Relaxed crystal structures

MoO2(HPO4)·H2O (P21/m), relaxed in r2SCAN+D4:
{"group": "P2_1/m", "cell": {"a": 6.678, "b": 6.326, "c": 7.023, "beta": 110.79}, "sites": [["Mo", "2e", 0.2222, 0.25, 0.3333], ["H", "2e", 0.5013, 0.25, 0.8007], ["H", "2e", 0.7544, 0.25, 0.2058], ["H", "2e", 0.8442, 0.25, 0.4444], ["P", "2e", 0.8387, 0.25, 0.8341], ["O", "2e", 0.04, 0.25, 0.0185], ["O", "2e", 0.2904, 0.25, 0.5924], ["O", "2e", 0.4582, 0.25, 0.2964], ["O", "2e", 0.6452, 0.25, 0.911], ["O", "2e", 0.8843, 0.25, 0.3251], ["O", "4f", 0.1764, 0.5603, 0.3062]]}

Ge(PO4)(OH) (Cc), relaxed in r2SCAN+D4:
{"group": "Cc", "cell": {"a": 6.524, "b": 7.732, "c": 6.969, "beta": 117.06}, "sites": [["Ge", "4a", 0, 0.4995, 0], ["P", "4a", 0.0024, 0.1721, 0.2479], ["O", "4a", 0.1927, 0.0576, 0.4105], ["O", "4a", 0.8087, 0.0586, 0.0896], ["O", "4a", 0.0997, 0.2867, 0.1294], ["O", "4a", 0.8993, 0.2872, 0.3651], ["O", "4a", 0.005, 0.5966, 0.2518], ["H", "4a", 0.1108, 0.6952, 0.2991]]}

VO(PO4)·H2O (P21), relaxed in r2SCAN+D4:
{"group": "P2_1", "cell": {"a": 6.177, "b": 6.152, "c": 6.151, "beta": 105.48}, "sites": [["V", "2a", 0.292, 0.25, 0.196], ["P", "2a", 0.7503, 0.2471, 0.0026], ["O", "2a", 0.3733, 0.2475, 0.4609], ["O", "2a", 0.5729, 0.2458, 0.133], ["O", "2a", 0.9806, 0.2436, 0.1754], ["O", "2a", 0.2778, 0.5495, 0.1539], ["O", "2a", 0.2725, 0.945, 0.1515], ["O", "2a", 0.1595, 0.2513, 0.8002], ["H", "2a", 0.2536, 0.2485, 0.6961], ["H", "2a", 0.0298, 0.3375, 0.7276]]}

LiH2PO4 (P42cm), relaxed in r2SCAN+D4:
{"group": "P4_2cm", "cell": {"a": 4.273, "c": 8.471}, "sites": [["Li", "2a", 0, 0, 0], ["H", "4d", 0.303, 0.303, 0.2366], ["P", "2b", 0.5, 0.5, 0.0036], ["O", "4d", 0.2907, 0.2907, 0.113], ["O", "4d", 0.2921, 0.2921, 0.4035]]}

LiH2PO4 (Pc), relaxed in r2SCAN+D4:
{"group": "Pc", "cell": {"a": 4.282, "b": 4.276, "c": 8.275, "beta": 98.5}, "sites": [["P", "2a", 0, 0.0751, 0], ["Li", "2a", 0.498, 0.5758, 0.9961], ["O", "2a", 0.2495, 0.8735, 0.1148], ["O", "2a", 0.8295, 0.2905, 0.1141], ["O", "2a", 0.1775, 0.2833, 0.8975], ["O", "2a", 0.7623, 0.8655, 0.8985], ["H", "2a", 0.2055, 0.8111, 0.2303], ["H", "2a", 0.8055, 0.2143, 0.2304]]}

LiH2PO4 (P1), relaxed in r2SCAN+D4:
{"group": "P1", "cell": {"a": 4.368, "b": 4.208, "c": 4.493, "alpha": 67.58, "beta": 93.76, "gamma": 90.71}, "sites": [["P", "1a", 0, 0, 0], ["Li", "1a", 0.5016, 0.5027, 1.004], ["O", "1a", 0.217, 0.1395, 0.1982], ["O", "1a", 0.8054, 0.7109, 0.2041], ["O", "1a", 0.1932, 0.8785, 0.7812], ["O", "1a", 0.7712, 0.2924, 0.7723], ["H", "1a", 0.1939, 1.007, 0.5261], ["H", "1a", 0.8263, 0.4624, 0.5511]]}

LiH2PO4 (C222), relaxed in r2SCAN+D4:
{"group": "C222", "cell": {"a": 4.184, "b": 8.218, "c": 4.373}, "sites": [["P", "2a", 0, 0, 0], ["Li", "2c", 0.5, 0, 0.5], ["O", "8l", 0.2095, 0.107, 0.2078], ["H", "4k", 0.25, 0.25, 0.1854]]}

LiH2PO4 (P2/c), relaxed in r2SCAN+D4:
{"group": "P2/c", "cell": {"a": 4.337, "b": 4.213, "c": 8.416, "beta": 101.02}, "sites": [["Li", "2e", 0, 0.0504, 0.25], ["H", "4g", 0.293, 0.3066, 0.0291], ["P", "2f", 0.5, 0.5765, 0.25], ["O", "4g", 0.2515, 0.3518, 0.1423], ["O", "4g", 0.3292, 0.2335, 0.8578]]}

LiH2PO4·H2O (C2), relaxed in r2SCAN+D4:
{"group": "C2", "cell": {"a": 6.104, "b": 11.597, "c": 4.259, "beta": 133.58}, "sites": [["Li", "2a", 0, 0, 0], ["H", "4c", 0.1222, 0.6584, 0.4136], ["H", "4c", 0.1475, 0.8149, 0.7392], ["P", "2a", 0, 0.5041, 0], ["O", "2b", 0, 0.7596, 0.5], ["O", "4c", 0.2049, 0.4355, 0.9922], ["O", "4c", 0.2145, 0.5871, 0.4097]]}

Li2(H2PO4)2·H2O (P1), relaxed in r2SCAN+D4:
{"group": "P1", "cell": {"a": 4.242, "b": 4.396, "c": 10.082, "alpha": 100.57, "beta": 93.14, "gamma": 89.27}, "sites": [["P", "1a", 0, 0, 0], ["Li", "1a", 0.4972, 0.4993, 0.9941], ["O", "1a", 0.2045, 0.2581, 0.0965], ["O", "1a", 0.8181, 0.8236, 0.0963], ["O", "1a", 0.7739, 0.1726, 0.9194], ["O", "1a", 0.2015, 0.7623, 0.9174], ["H", "1a", 0.3142, 0.201, 0.1806], ["H", "1a", 0.7304, 0.9516, 0.1806], ["O", "1a", 0.5373, 0.1245, 0.2948], ["H", "1a", 0.6397, 0.2998, 0.3605], ["H", "1a", 0.4542, 0.0036, 0.3606], ["P", "1a", 0.5839, 0.7457, 0.5795], ["Li", "1a", 0.0825, 0.2456, 0.5768], ["O", "1a", 0.3555, 0.9148, 0.4991], ["O", "1a", 0.7798, 0.5018, 0.497], ["O", "1a", 0.815, -0.0146, 0.6715], ["O", "1a", 0.4002, 0.5753, 0.6788], ["H", "1a", 0.7765, 0.0608, 0.7716], ["H", "1a", 0.3116, 0.6953, 0.7625]]}

Li2(H2PO4)2·H2O (P1), relaxed in r2SCAN+D4:
{"group": "P1", "cell": {"a": 4.24, "b": 4.331, "c": 9.829, "alpha": 83.65, "beta": 92.35, "gamma": 91.88}, "sites": [["P", "1a", 0, 0, 0], ["Li", "1a", 0.4971, 0.5012, 0.9882], ["O", "1a", 0.2074, 0.1976, 0.0997], ["O", "1a", 0.8062, 0.7519, 0.0962], ["O", "1a", 0.7881, 0.2271, 0.9168], ["O", "1a", 0.2019, 0.8186, 0.9168], ["H", "1a", 0.3122, 0.0846, 0.1838], ["H", "1a", 0.7137, 0.8196, 0.1815], ["O", "1a", 0.5286, 0.9153, 0.2989], ["H", "1a", 0.6712, 0.0258, 0.3614], ["H", "1a", 0.4259, 0.7446, 0.3592], ["P", "1a", 0.1358, 0.2683, 0.5749], ["Li", "1a", 0.6406, 0.7592, 0.5898], ["O", "1a", 0.344, 0.4985, 0.4933], ["O", "1a", 0.9103, 0.0732, 0.4967], ["O", "1a", 0.3604, 0.0474, 0.6743], ["O", "1a", 0.9514, 0.4569, 0.6761], ["H", "1a", 0.2791, 0.9605, 0.7659], ["H", "1a", 0.8853, 0.3458, 0.7664]]}

LiH2PO4·H2O (P1), relaxed in r2SCAN+D4:
{"group": "P1", "cell": {"a": 4.314, "b": 4.32, "c": 11.627, "alpha": 82.91, "beta": 93.47, "gamma": 89.84}, "sites": [["P", "1a", 0, 0, 0], ["Li", "1a", 0.4975, 0.5003, 0.9948], ["O", "1a", 0.2126, 0.1833, 0.0854], ["O", "1a", 0.813, 0.7592, 0.0834], ["O", "1a", 0.7853, 0.2369, 0.9307], ["O", "1a", 0.1945, 0.8122, 0.9306], ["H", "1a", 0.3133, 0.0511, 0.1547], ["H", "1a", 0.738, 0.8415, 0.1543], ["O", "1a", 0.5458, 0.9089, 0.2595], ["H", "1a", 0.5521, 0.0778, 0.3107], ["H", "1a", 0.5575, 0.7059, 0.3107], ["O", "1a", 0.5673, 0.3654, 0.3895], ["H", "1a", 0.7376, 0.2842, 0.4468], ["H", "1a", 0.4139, 0.4105, 0.4459], ["P", "1a", 0.1082, 0.2866, 0.6418], ["Li", "1a", 0.6061, 0.788, 0.6352], ["O", "1a", 0.3012, 0.5161, 0.5706], ["O", "1a", 0.8893, 0.0992, 0.5731], ["O", "1a", 0.3397, 0.0598, 0.7254], ["O", "1a", 0.923, 0.4784, 0.7247], ["H", "1a", 0.2638, 0.9601, 0.8008], ["H", "1a", 0.8649, 0.3678, 0.8013]]}

LiH2PO4·H2O (P1), relaxed in r2SCAN+D4:
{"group": "P1", "cell": {"a": 4.314, "b": 4.278, "c": 10.755, "alpha": 98.17, "beta": 98.06, "gamma": 90.43}, "sites": [["P", "1a", 0, 0, 0], ["Li", "1a", 0.4977, 0.4969, 0.9915], ["O", "1a", 0.23, 0.2537, 0.0895], ["O", "1a", 0.8114, 0.8275, 0.0886], ["O", "1a", 0.7664, 0.178, 0.9217], ["O", "1a", 0.1826, 0.7648, 0.9234], ["H", "1a", 0.3479, 0.2109, 0.1733], ["H", "1a", 0.922, 0.7793, 0.1733], ["O", "1a", 0.5362, 0.1787, 0.3052], ["H", "1a", 0.5199, 0.3076, 0.3893], ["H", "1a", 0.7414, 0.0866, 0.3115], ["O", "1a", 0.0698, 0.7575, 0.3086], ["H", "1a", 0.0029, 0.7594, 0.3932], ["H", "1a", 0.2674, 0.8797, 0.3222], ["P", "1a", 0.7087, 0.6965, 0.6088], ["Li", "1a", 0.2084, 0.1994, 0.6088], ["O", "1a", 0.4731, 0.4608, 0.5306], ["O", "1a", 0.895, 0.8796, 0.5338], ["O", "1a", 0.9372, 0.5108, 0.7003], ["O", "1a", 0.5239, 0.929, 0.6989], ["H", "1a", 0.0332, 0.6265, 0.7858], ["H", "1a", 0.637, 0.0274, 0.7848]]}

LiH2PO4·H2O (P1), relaxed in r2SCAN+rVV10:
{"group": "P1", "cell": {"a": 4.305, "b": 4.267, "c": 10.718, "alpha": 98.01, "beta": 98.06, "gamma": 90.51}, "sites": [["P", "1a", 0, 0, 0], ["Li", "1a", 0.4979, 0.4972, 0.9915], ["O", "1a", 0.2308, 0.2541, 0.0895], ["O", "1a", 0.8115, 0.8267, 0.0892], ["O", "1a", 0.7657, 0.1785, 0.9213], ["O", "1a", 0.1825, 0.7647, 0.9229], ["H", "1a", 0.3501, 0.2103, 0.1736], ["H", "1a", 0.924, 0.7762, 0.1739], ["O", "1a", 0.5389, 0.1774, 0.3051], ["H", "1a", 0.5197, 0.3056, 0.3894], ["H", "1a", 0.7461, 0.0887, 0.3119], ["O", "1a", 0.0745, 0.7484, 0.3082], ["H", "1a", 0.0044, 0.7542, 0.3928], ["H", "1a", 0.2729, 0.871, 0.3221], ["P", "1a", 0.7049, 0.6951, 0.6084], ["Li", "1a", 0.2047, 0.198, 0.6088], ["O", "1a", 0.4686, 0.4589, 0.53], ["O", "1a", 0.8912, 0.8789, 0.5326], ["O", "1a", 0.934, 0.5088, 0.7002], ["O", "1a", 0.5202, 0.9275, 0.6988], ["H", "1a", 0.0314, 0.6253, 0.7859], ["H", "1a", 0.6345, 0.0269, 0.7849]]}

LiH2PO4·H2O (P21), relaxed in r2SCAN+D4:
{"group": "P2_1", "cell": {"a": 7.762, "b": 4.887, "c": 5.663, "beta": 115.08}, "sites": [["P", "2a", 0.3193, 0.11, 0.118], ["Li", "2a", 0.1062, 0.607, 0.146], ["O", "2a", 0.1392, -0.0079, 0.1117], ["O", "2a", 0.3336, 0.42, 0.1533], ["O", "2a", 0.5045, -0.0262, 0.3323], ["O", "2a", 0.3344, 0.0234, 0.8607], ["O", "2a", 0.0875, 0.5488, 0.4806], ["H", "2a", 0.5391, 0.9965, 0.5205], ["H", "2a", 0.4638, 1.024, 0.8657], ["H", "2a", 0.0188, 0.3823, 0.4855], ["H", "2a", 0.2127, 0.5296, 0.6222]]}
